Relaxed structures from a DFT study of C substituting for Si at the coincidence interface of B20 CoSi(001) with Ti-terminated TiN(111)

They can include metastable forms and reference structures, such as a clean host or a free molecule. Learned potentials proposed many of the starting structures, and made any amorphous part.

A periodic cell (CCo72N45Si71Ti60), relaxed in r2SCAN with the first 54 atoms held:
249
Lattice="8.7644 0 0 -4.3822 13.1466 0 -0.7296 0.1152 23.0593" pbc="T T T"
N 1.45 0.997 18.618
N 7.294 0.954 18.637
N 2.917 3.534 18.581
N 0.014 3.611 18.566
N 5.823 3.569 18.634
N -1.472 6.168 18.585
N 1.44 6.208 18.599
N 4.365 6.162 18.616
N 4.38 0.949 18.683
N -2.945 8.817 18.679
N -0.006 8.824 18.674
N 2.901 8.774 18.662
N -1.475 11.44 18.699
N -4.361 11.509 18.673
N 1.457 11.472 18.734
Ti 2.895 5.268 19.647
Ti -1.435 2.768 19.661
Ti -1.472 7.897 19.737
Ti 2.973 10.552 19.706
Ti 0.004 0.122 19.779
Ti 2.877 0.099 19.753
Ti 4.371 2.693 19.843
Ti 1.453 2.789 19.82
Ti 5.835 5.296 19.815
Ti -0.015 5.352 19.8
Ti 4.337 7.865 19.83
Ti -2.953 10.542 19.849
Ti 1.444 7.903 19.906
Ti -0.01 10.596 19.942
Ti 1.472 13.241 19.915
Co -0.924 4.048 21.729
Co 3.558 4.154 21.725
Si 2.731 1.835 21.796
Si -1.687 6.347 21.818
Si 2.69 6.474 21.803
Si 6.923 1.785 21.872
Co -0.784 8.612 21.863
Co 3.519 8.699 21.856
Co -0.718 12.825 21.891
Co 3.406 12.785 21.879
Si -1.666 10.73 22
Si 2.469 10.727 22.034
Si 1.313 4.169 22.196
Si -3.056 12.839 22.184
Si 5.69 4.057 22.405
Si -3.041 8.518 22.393
Co 0.435 1.923 22.494
Co 0.453 6.366 22.608
Co 4.849 6.366 22.59
Si 1.326 8.508 22.609
Co 4.795 1.92 22.721
Co -3.926 10.729 22.677
Si 1.307 12.811 22.71
Co 0.402 10.696 22.89
Co -1.022 5.26 0.848
Co 3.341 5.267 0.808
Co 3.318 0.846 0.858
Co 7.77 0.884 0.945
Si -0.119 3.112 0.883
Si 4.199 3.134 0.894
Si 4.257 7.524 0.937
Si -0.149 7.505 0.952
Co -1.054 9.62 0.978
Co 3.359 9.656 1.017
Si 4.263 11.878 1.024
Si -0.186 11.895 1.056
Si 1.221 0.931 1.699
Si 1.225 5.3 1.677
Si 5.599 5.308 1.671
Si 5.585 0.939 1.783
Co 2.092 3.06 1.773
Co 6.492 3.07 1.786
Co 2.104 7.446 1.818
Co -2.29 7.45 1.813
Si -3.168 9.698 1.776
Si 1.216 9.682 1.868
Co -2.298 11.838 1.879
Co 2.101 11.843 1.909
Co -0.089 3.999 3.045
Co 4.281 4.004 3.039
Si 3.398 1.764 3.126
Si 7.803 1.771 3.143
Si -0.965 6.129 3.106
Si 3.418 6.133 3.105
Co -0.107 8.36 3.12
Co 4.287 8.375 3.112
Co -0.108 12.779 3.145
Co 4.295 12.782 3.136
Si -0.98 10.521 3.2
Si 3.424 10.534 3.211
Si 2.045 3.958 3.915
Si 6.432 3.957 3.912
Co 1.179 1.815 4.005
Co 5.546 1.814 4.003
Co 1.172 6.194 3.982
Co 5.551 6.189 3.969
Si -2.333 8.334 3.965
Si 2.052 8.33 3.977
Si -2.346 12.724 3.998
Si 2.041 12.725 4.012
Co -3.208 10.58 4.055
Co 1.162 10.581 4.066
Co 3.359 0.901 5.302
Co 7.759 0.904 5.297
Si -0.134 3.14 5.31
Si 4.232 3.14 5.299
Co -1.001 5.28 5.25
Co 3.362 5.283 5.254
Si 4.25 7.525 5.334
Co -1.017 9.66 5.332
Co 3.354 9.668 5.325
Si -0.131 7.527 5.354
Si -0.152 11.9 5.397
Si 4.244 11.91 5.391
Co 6.495 3.072 6.147
Si 1.236 5.347 6.128
Si 5.628 5.323 6.083
Si 5.613 0.941 6.16
Si 1.22 0.957 6.18
Co 2.104 3.088 6.183
Co -2.272 7.493 6.187
Co 2.094 7.491 6.205
Si -3.142 9.725 6.195
Si 1.224 9.728 6.215
Co -2.284 11.856 6.267
Co 2.102 11.864 6.253
Co -0.061 4.018 7.429
Co 4.311 4.02 7.415
Si 3.413 1.774 7.537
Si -0.926 6.174 7.519
Si 3.455 6.219 7.507
Co -0.074 8.409 7.523
Co 4.323 8.423 7.46
Co -4.464 12.806 7.529
Co -0.076 12.786 7.517
Si 7.822 1.784 7.595
Si 3.43 10.566 7.599
Si -0.982 10.524 7.652
Si 6.523 3.962 8.229
Co 5.616 6.174 8.221
Si 2.047 3.993 8.284
Co 5.606 1.821 8.354
Co 1.176 6.264 8.378
Si -2.344 8.299 8.401
Si 2.114 8.348 8.38
Si -2.353 12.726 8.403
Si 2.082 12.743 8.41
Co 1.156 1.877 8.454
Co -3.214 10.597 8.464
Co 1.154 10.609 8.456
Co 3.44 5.284 9.543
Co 3.353 0.888 9.661
Si 4.257 3.121 9.677
Co -0.954 5.265 9.681
Co 3.364 9.728 9.692
Co 7.762 0.903 9.848
Co -1.004 9.541 9.834
Si -0.148 11.889 9.972
Si -0.094 7.422 10.126
Si 4.247 11.832 10.108
Si -0.094 3.139 10.203
Si 5.551 5.165 10.158
Si 1.308 5.286 10.393
Si 5.5 1.019 10.491
Co 2.226 3.15 10.487
Co 6.372 3.169 10.467
Co -2.535 7.28 10.532
Co 2.432 7.403 10.501
Si -3.276 9.45 10.47
Si 1.29 9.611 10.522
Si 1.287 0.971 10.565
Co -2.287 11.771 10.628
Co 2.014 11.917 10.62
C 4.361 6.378 11.064
Ti 2.934 5.362 12.416
Ti 2.902 0.065 12.521
Ti 4.377 2.64 12.453
Ti -0.043 5.354 12.524
Ti -1.476 8.021 12.522
Ti 4.38 7.967 12.461
Ti -0.005 10.608 12.531
Ti 2.908 10.559 12.543
Ti -4.399 13.141 12.524
Ti 7.294 2.649 12.574
Ti 1.406 2.675 12.611
Ti 5.805 5.386 12.595
Ti 1.413 7.986 12.57
Ti -2.936 10.639 12.674
Ti 1.478 13.143 12.698
N 4.36 4.438 13.621
N -0.024 1.772 13.737
N 2.909 1.814 13.677
N 5.827 1.812 13.726
N -1.478 4.418 13.66
N 1.424 4.468 13.674
N -0.036 7.076 13.707
N 2.896 7.089 13.684
N 5.819 7.129 13.71
N -1.477 9.736 13.719
N 4.36 9.722 13.746
N -0.022 12.337 13.725
N 1.453 9.728 13.753
N 2.926 12.299 13.782
N -2.932 12.369 13.762
Ti 1.452 0.944 14.931
Ti 4.358 0.949 14.942
Ti -0.04 3.581 14.932
Ti 2.92 3.58 14.854
Ti 5.817 3.556 14.881
Ti -1.483 6.196 14.896
Ti 1.44 6.191 14.88
Ti 4.345 6.197 14.898
Ti -2.939 8.837 14.936
Ti -0.025 8.826 14.92
Ti 2.913 8.831 14.927
Ti 7.3 0.932 14.954
Ti 1.435 11.437 14.957
Ti -1.447 11.463 14.953
Ti 4.358 11.47 14.979
N 4.365 2.697 16.146
N -0.018 5.342 16.142
N 2.907 5.329 16.131
N 5.82 5.331 16.142
N 1.458 2.705 16.151
N 7.279 2.696 16.156
N -1.479 7.956 16.177
N 1.443 7.961 16.178
N 4.366 7.955 16.173
N -2.928 10.58 16.212
N -0.014 10.575 16.219
N 2.907 10.57 16.207
N -4.391 13.214 16.199
N -1.461 13.204 16.197
N 1.438 13.202 16.211
Ti 0.005 1.821 17.404
Ti 2.913 1.829 17.416
Ti 5.824 1.814 17.418
Ti 1.44 4.441 17.352
Ti 4.388 4.44 17.397
Ti -1.484 4.468 17.398
Ti -0.006 7.081 17.415
Ti 2.903 7.091 17.42
Ti 5.815 7.076 17.424
Ti -2.934 12.321 17.425
Ti -1.468 9.722 17.48
Ti 1.435 9.714 17.478
Ti 4.372 9.703 17.464
Ti 0.005 12.327 17.505
Ti 2.904 12.352 17.47

A periodic cell (CCo72N45Si71Ti60), relaxed in r2SCAN with the first 54 atoms held:
249
Lattice="8.7644 0 0 -4.3822 13.1466 0 -0.7296 0.1152 23.0593" pbc="T T T"
N 1.45 0.997 18.618
N 7.294 0.954 18.637
N 2.917 3.534 18.581
N 0.014 3.611 18.566
N 5.823 3.569 18.634
N -1.472 6.168 18.585
N 1.44 6.208 18.599
N 4.365 6.162 18.616
N 4.38 0.949 18.683
N -2.945 8.817 18.679
N -0.006 8.824 18.674
N 2.901 8.774 18.662
N -1.475 11.44 18.699
N -4.361 11.509 18.673
N 1.457 11.472 18.734
Ti 2.895 5.268 19.647
Ti -1.435 2.768 19.661
Ti -1.472 7.897 19.737
Ti 2.973 10.552 19.706
Ti 0.004 0.122 19.779
Ti 2.877 0.099 19.753
Ti 4.371 2.693 19.843
Ti 1.453 2.789 19.82
Ti 5.835 5.296 19.815
Ti -0.015 5.352 19.8
Ti 4.337 7.865 19.83
Ti -2.953 10.542 19.849
Ti 1.444 7.903 19.906
Ti -0.01 10.596 19.942
Ti 1.472 13.241 19.915
Co -0.924 4.048 21.729
Co 3.558 4.154 21.725
Si 2.731 1.835 21.796
Si -1.687 6.347 21.818
Si 2.69 6.474 21.803
Si 6.923 1.785 21.872
Co -0.784 8.612 21.863
Co 3.519 8.699 21.856
Co -0.718 12.825 21.891
Co 3.406 12.785 21.879
Si -1.666 10.73 22
Si 2.469 10.727 22.034
Si 1.313 4.169 22.196
Si -3.056 12.839 22.184
Si 5.69 4.057 22.405
Si -3.041 8.518 22.393
Co 0.435 1.923 22.494
Co 0.453 6.366 22.608
Co 4.849 6.366 22.59
Si 1.326 8.508 22.609
Co 4.795 1.92 22.721
Co -3.926 10.729 22.677
Si 1.307 12.811 22.71
Co 0.402 10.696 22.89
Co -1.049 5.258 0.848
Co 3.317 5.264 0.806
Co 3.294 0.842 0.854
Co 7.744 0.884 0.946
Si -0.147 3.107 0.879
Si 4.174 3.127 0.887
Si -0.174 7.499 0.949
Si 4.233 7.518 0.934
Co -1.079 9.619 0.975
Co 3.333 9.654 1.017
Si 4.237 11.872 1.023
Si -0.21 11.888 1.051
Si 1.19 0.923 1.698
Si 1.193 5.293 1.674
Si 5.567 5.301 1.671
Si 5.553 0.932 1.781
Co 2.059 3.054 1.76
Co 6.459 3.065 1.782
Co -2.322 7.446 1.807
Co 2.072 7.442 1.811
Si -3.198 9.691 1.774
Si 1.182 9.675 1.866
Co -2.329 11.834 1.871
Co 2.069 11.839 1.906
Co -0.145 3.992 3.038
Co 4.234 3.994 3.029
Si 3.348 1.755 3.12
Si 7.75 1.762 3.144
Si -1.02 6.118 3.107
Si 3.371 6.124 3.097
Co -0.159 8.355 3.113
Co 4.239 8.368 3.106
Co -0.157 12.773 3.138
Co 4.244 12.775 3.133
Si -1.029 10.514 3.195
Si 3.375 10.525 3.21
Si 1.984 3.942 3.9
Si 6.374 3.947 3.912
Co 1.119 1.805 4.001
Co 5.495 1.805 4.002
Co 1.112 6.182 3.971
Co 5.495 6.182 3.973
Si -2.39 8.322 3.962
Si 1.994 8.32 3.969
Si -2.403 12.713 3.99
Si 1.986 12.715 4.008
Co -3.264 10.573 4.054
Co 1.109 10.574 4.06
Co 3.289 5.264 5.229
Co 3.289 0.89 5.29
Co 7.685 0.894 5.3
Si -0.22 3.129 5.31
Si 4.162 3.123 5.282
Co -1.087 5.267 5.253
Si -0.219 7.503 5.336
Si 4.181 7.52 5.327
Co -1.102 9.656 5.322
Co 3.291 9.657 5.322
Si -0.221 11.89 5.386
Si 4.171 11.896 5.39
Si 1.137 5.321 6.103
Si 5.551 5.314 6.096
Si 1.137 0.936 6.171
Si 5.542 0.933 6.159
Co 2.01 3.067 6.153
Co 6.42 3.065 6.171
Co -2.354 7.466 6.2
Co 2.009 7.491 6.18
Si -3.221 9.715 6.203
Si 1.153 9.719 6.198
Co -2.361 11.849 6.257
Co 2.027 11.851 6.253
Co -0.197 4.014 7.447
Co 4.225 3.988 7.383
Si 3.331 6.161 7.412
Si 3.328 1.759 7.507
Co -0.181 8.402 7.454
Co 4.212 8.416 7.472
Co -0.152 12.778 7.503
Co 4.202 12.79 7.526
Si 7.716 1.766 7.617
Si -1.04 6.181 7.611
Si -1.059 10.536 7.63
Si 3.323 10.541 7.618
Si 1.923 3.947 8.236
Si 6.377 3.975 8.295
Co 1.092 6.188 8.289
Co 5.451 6.168 8.265
Co 1.057 1.85 8.444
Co 5.509 1.802 8.362
Si -2.356 8.324 8.385
Si 1.898 8.303 8.388
Co 1.073 10.573 8.445
Si -2.45 12.72 8.394
Si 1.995 12.717 8.424
Co -3.323 10.602 8.478
Co 3.252 5.24 9.435
Co 3.263 0.89 9.627
Si 4.149 3.121 9.643
Si 4.137 7.475 9.672
Co 3.266 9.611 9.722
Co -1.03 5.198 9.767
Co -1.118 9.722 9.787
Co 7.654 0.871 9.895
Si -0.243 11.894 9.945
Si -0.189 3.094 10.127
Si 4.144 11.79 10.141
Si 5.254 5.202 10.314
Si 1.208 5.299 10.339
Co -2.523 7.277 10.424
Si 5.377 0.988 10.491
Co 6.249 3.148 10.489
Co 2.129 3.155 10.478
Co 2.142 7.337 10.511
Si -3.264 9.482 10.516
Si 1.086 9.473 10.51
Si 1.211 0.977 10.565
Co -2.384 11.83 10.63
Co 1.904 11.841 10.614
C -1.204 6.38 11.234
Ti 2.926 5.317 12.407
Ti 4.381 8.018 12.437
Ti 2.919 0.09 12.495
Ti 4.408 2.692 12.453
Ti -0.021 5.381 12.542
Ti -1.427 7.97 12.549
Ti -0.007 10.614 12.543
Ti 2.913 10.567 12.531
Ti -4.38 13.144 12.548
Ti 7.317 2.648 12.581
Ti 1.433 2.679 12.617
Ti 5.964 5.387 12.604
Ti 1.484 8.014 12.638
Ti -2.921 10.65 12.683
Ti 1.499 13.152 12.684
N 4.401 4.45 13.618
N -0.005 1.779 13.743
N 2.94 1.821 13.675
N 5.844 1.82 13.719
N -1.427 4.41 13.704
N 1.494 4.462 13.691
N 0.017 7.09 13.743
N 2.944 7.083 13.682
N 5.849 7.14 13.697
N -1.458 9.747 13.724
N 4.378 9.711 13.742
N -0.008 12.356 13.718
N 1.466 9.755 13.759
N 2.941 12.305 13.776
N -2.912 12.38 13.766
Ti 1.465 0.947 14.932
Ti 4.378 0.954 14.939
Ti -0.001 3.583 14.935
Ti 2.958 3.581 14.868
Ti 5.836 3.566 14.88
Ti -1.455 6.202 14.932
Ti 1.489 6.19 14.884
Ti 4.38 6.194 14.857
Ti -2.915 8.84 14.931
Ti 2.934 8.832 14.935
Ti 1.455 11.443 14.949
Ti 7.318 0.939 14.957
Ti -0.005 8.864 14.952
Ti -1.433 11.48 14.955
Ti 4.37 11.47 14.978
N 2.935 5.331 16.129
N 5.835 5.334 16.147
N 1.477 2.705 16.155
N 4.387 2.698 16.153
N 7.297 2.702 16.155
N 0.005 5.341 16.155
N -1.466 7.963 16.184
N 1.458 7.966 16.185
N 4.382 7.956 16.167
N -2.916 10.584 16.213
N -0.004 10.586 16.223
N 2.918 10.575 16.209
N -4.38 13.214 16.199
N -1.449 13.212 16.197
N 1.449 13.208 16.209
Ti 0.012 1.822 17.408
Ti 2.919 1.829 17.417
Ti 5.828 1.814 17.421
Ti 1.447 4.442 17.358
Ti 4.397 4.443 17.396
Ti -1.477 4.467 17.404
Ti 0.003 7.085 17.42
Ti 2.914 7.092 17.42
Ti 5.82 7.08 17.425
Ti -2.929 12.322 17.428
Ti -1.464 9.721 17.484
Ti 1.441 9.718 17.482
Ti 4.379 9.707 17.462
Ti 0.01 12.326 17.501
Ti 2.908 12.355 17.471

A periodic cell (CCo72N45Si71Ti60), relaxed in r2SCAN with the first 54 atoms held:
249
Lattice="8.7644 0 0 -4.3822 13.1466 0 -0.7296 0.1152 23.0593" pbc="T T T"
N 1.45 0.997 18.618
N 7.294 0.954 18.637
N 2.917 3.534 18.581
N 0.014 3.611 18.566
N 5.823 3.569 18.634
N -1.472 6.168 18.585
N 1.44 6.208 18.599
N 4.365 6.162 18.616
N 4.38 0.949 18.683
N -2.945 8.817 18.679
N -0.006 8.824 18.674
N 2.901 8.774 18.662
N -1.475 11.44 18.699
N -4.361 11.509 18.673
N 1.457 11.472 18.734
Ti 2.895 5.268 19.647
Ti -1.435 2.768 19.661
Ti -1.472 7.897 19.737
Ti 2.973 10.552 19.706
Ti 0.004 0.122 19.779
Ti 2.877 0.099 19.753
Ti 4.371 2.693 19.843
Ti 1.453 2.789 19.82
Ti 5.835 5.296 19.815
Ti -0.015 5.352 19.8
Ti 4.337 7.865 19.83
Ti -2.953 10.542 19.849
Ti 1.444 7.903 19.906
Ti -0.01 10.596 19.942
Ti 1.472 13.241 19.915
Co -0.924 4.048 21.729
Co 3.558 4.154 21.725
Si 2.731 1.835 21.796
Si -1.687 6.347 21.818
Si 2.69 6.474 21.803
Si 6.923 1.785 21.872
Co -0.784 8.612 21.863
Co 3.519 8.699 21.856
Co -0.718 12.825 21.891
Co 3.406 12.785 21.879
Si -1.666 10.73 22
Si 2.469 10.727 22.034
Si 1.313 4.169 22.196
Si -3.056 12.839 22.184
Si 5.69 4.057 22.405
Si -3.041 8.518 22.393
Co 0.435 1.923 22.494
Co 0.453 6.366 22.608
Co 4.849 6.366 22.59
Si 1.326 8.508 22.609
Co 4.795 1.92 22.721
Co -3.926 10.729 22.677
Si 1.307 12.811 22.71
Co 0.402 10.696 22.89
Co 3.322 5.267 0.809
Co 3.299 0.844 0.857
Co 7.748 0.885 0.948
Si -0.142 3.109 0.882
Si 4.179 3.13 0.891
Co -1.044 5.261 0.85
Si 4.237 7.522 0.938
Si -0.17 7.503 0.953
Co -1.075 9.62 0.978
Co 3.337 9.655 1.02
Si 4.241 11.873 1.026
Si -0.206 11.89 1.055
Si 1.196 0.926 1.701
Si 1.199 5.299 1.678
Si 5.573 5.307 1.674
Si 5.558 0.935 1.784
Co 2.065 3.058 1.767
Co 6.465 3.069 1.786
Co 2.077 7.447 1.819
Co -2.317 7.451 1.815
Si -3.193 9.695 1.779
Si 1.187 9.68 1.871
Co -2.324 11.836 1.878
Co 2.074 11.839 1.911
Co -0.134 3.998 3.042
Co 4.243 4.002 3.035
Si 3.358 1.759 3.125
Si 7.76 1.767 3.145
Si -1.009 6.127 3.11
Si 3.38 6.132 3.104
Co -0.152 8.362 3.122
Co 4.246 8.375 3.115
Co -0.147 12.775 3.146
Co 4.253 12.778 3.139
Si -1.022 10.518 3.206
Si 3.382 10.529 3.22
Si 1.996 3.953 3.905
Si 6.384 3.954 3.915
Co 1.131 1.812 4.003
Co 5.503 1.81 4.006
Co 1.121 6.195 3.981
Co 5.507 6.194 3.98
Si -2.381 8.333 3.974
Si 2.003 8.33 3.98
Si -2.392 12.719 3.998
Si 1.994 12.718 4.015
Co -3.254 10.577 4.064
Co 1.116 10.577 4.073
Co 3.303 5.279 5.241
Co 3.305 0.896 5.299
Co 7.696 0.9 5.299
Si -0.205 3.134 5.308
Si 4.177 3.135 5.288
Co -1.072 5.279 5.258
Si 4.194 7.532 5.339
Co -1.088 9.66 5.343
Co 3.3 9.665 5.342
Si -0.204 7.523 5.358
Si -0.21 11.891 5.405
Si 4.183 11.903 5.395
Si 1.154 5.335 6.11
Si 5.564 5.329 6.1
Si 5.556 0.934 6.165
Si 1.156 0.95 6.173
Co 2.033 3.08 6.159
Co 6.431 3.072 6.168
Co -2.347 7.494 6.221
Co 2.025 7.497 6.193
Si -3.216 9.737 6.22
Si 1.15 9.725 6.223
Co 2.041 11.848 6.267
Co -2.344 11.861 6.268
Co -0.167 4.016 7.429
Co 4.243 4.015 7.391
Si 3.352 6.178 7.44
Si 3.349 1.772 7.511
Co -0.199 8.416 7.525
Co 4.226 8.426 7.51
Co -0.134 12.782 7.522
Co 4.227 12.805 7.517
Si 7.738 1.773 7.616
Si -1.048 6.159 7.551
Si -1.087 10.533 7.704
Si 3.36 10.569 7.653
Si 1.948 3.961 8.243
Si 6.398 3.966 8.289
Co 1.069 6.236 8.328
Co 5.493 6.182 8.301
Si 1.95 8.353 8.347
Co 5.53 1.812 8.358
Co 1.073 1.867 8.442
Si -2.418 8.377 8.411
Si -2.431 12.741 8.407
Si 2.026 12.729 8.43
Co -3.285 10.622 8.486
Co 1.052 10.589 8.477
Co 3.272 5.264 9.461
Co 3.316 0.932 9.62
Si 4.182 3.147 9.647
Co -1.063 5.216 9.702
Si 4.193 7.506 9.716
Co 3.232 9.604 9.731
Co 7.697 0.864 9.898
Si -0.19 7.385 10.021
Si -0.216 11.892 9.974
Co -1.318 9.529 10.086
Si -0.181 3.109 10.162
Si 4.22 11.68 10.23
Si 1.216 5.231 10.359
Si 5.305 5.219 10.352
Si 5.422 1.006 10.488
Co 2.155 3.145 10.473
Co 6.279 3.161 10.494
Co -2.426 7.234 10.496
Co 2.092 7.351 10.49
Si 1.128 9.598 10.546
Si 1.235 0.984 10.554
Co 1.934 11.874 10.618
Co -2.306 11.953 10.616
C -2.744 8.9 11.191
Ti 4.399 2.689 12.447
Ti 2.929 5.327 12.409
Ti 4.447 8.014 12.418
Ti -2.93 10.531 12.448
Ti 2.908 0.084 12.505
Ti -0.008 5.363 12.534
Ti -4.372 13.123 12.534
Ti 1.427 2.667 12.609
Ti 7.315 2.651 12.583
Ti -1.43 8.024 12.616
Ti 1.466 8.018 12.617
Ti -0.003 10.621 12.572
Ti 2.89 10.574 12.55
Ti 5.923 5.354 12.653
Ti 1.495 13.158 12.69
N 4.395 4.452 13.631
N -0.009 1.772 13.736
N 2.932 1.825 13.675
N 5.841 1.817 13.724
N -1.428 4.401 13.695
N 1.465 4.474 13.67
N 0.019 7.086 13.715
N 2.938 7.089 13.664
N 5.847 7.132 13.712
N -1.472 9.748 13.735
N 4.382 9.703 13.688
N -2.909 12.35 13.728
N -0.013 12.355 13.717
N 1.463 9.747 13.777
N 2.944 12.299 13.768
Ti 4.369 0.949 14.937
Ti 1.463 0.956 14.932
Ti -0.01 3.583 14.927
Ti 2.943 3.587 14.857
Ti 5.837 3.554 14.89
Ti -1.455 6.196 14.918
Ti 1.472 6.203 14.877
Ti 4.372 6.201 14.871
Ti -2.925 8.847 14.935
Ti 2.928 8.825 14.924
Ti -1.454 11.471 14.931
Ti 4.389 11.456 14.935
Ti 7.322 0.926 14.953
Ti 0.013 8.835 14.96
Ti 1.452 11.449 14.967
N 2.93 5.332 16.127
N 5.834 5.334 16.147
N 1.473 2.702 16.153
N 4.378 2.699 16.151
N 7.296 2.696 16.158
N 0.004 5.338 16.151
N -1.469 7.961 16.184
N 1.46 7.965 16.188
N 4.378 7.957 16.166
N -2.92 10.581 16.201
N -0.012 10.585 16.219
N 2.923 10.574 16.2
N -4.379 13.203 16.187
N -1.454 13.202 16.188
N 1.448 13.207 16.209
Ti 0.011 1.823 17.406
Ti 2.918 1.826 17.414
Ti 5.828 1.81 17.419
Ti 1.448 4.436 17.354
Ti 4.396 4.442 17.4
Ti -1.479 4.468 17.405
Ti 0.001 7.084 17.42
Ti 2.909 7.091 17.414
Ti 5.82 7.078 17.424
Ti -2.932 12.319 17.415
Ti -1.465 9.723 17.48
Ti 1.441 9.716 17.481
Ti 4.377 9.708 17.457
Ti 0.007 12.326 17.502
Ti 2.911 12.351 17.467
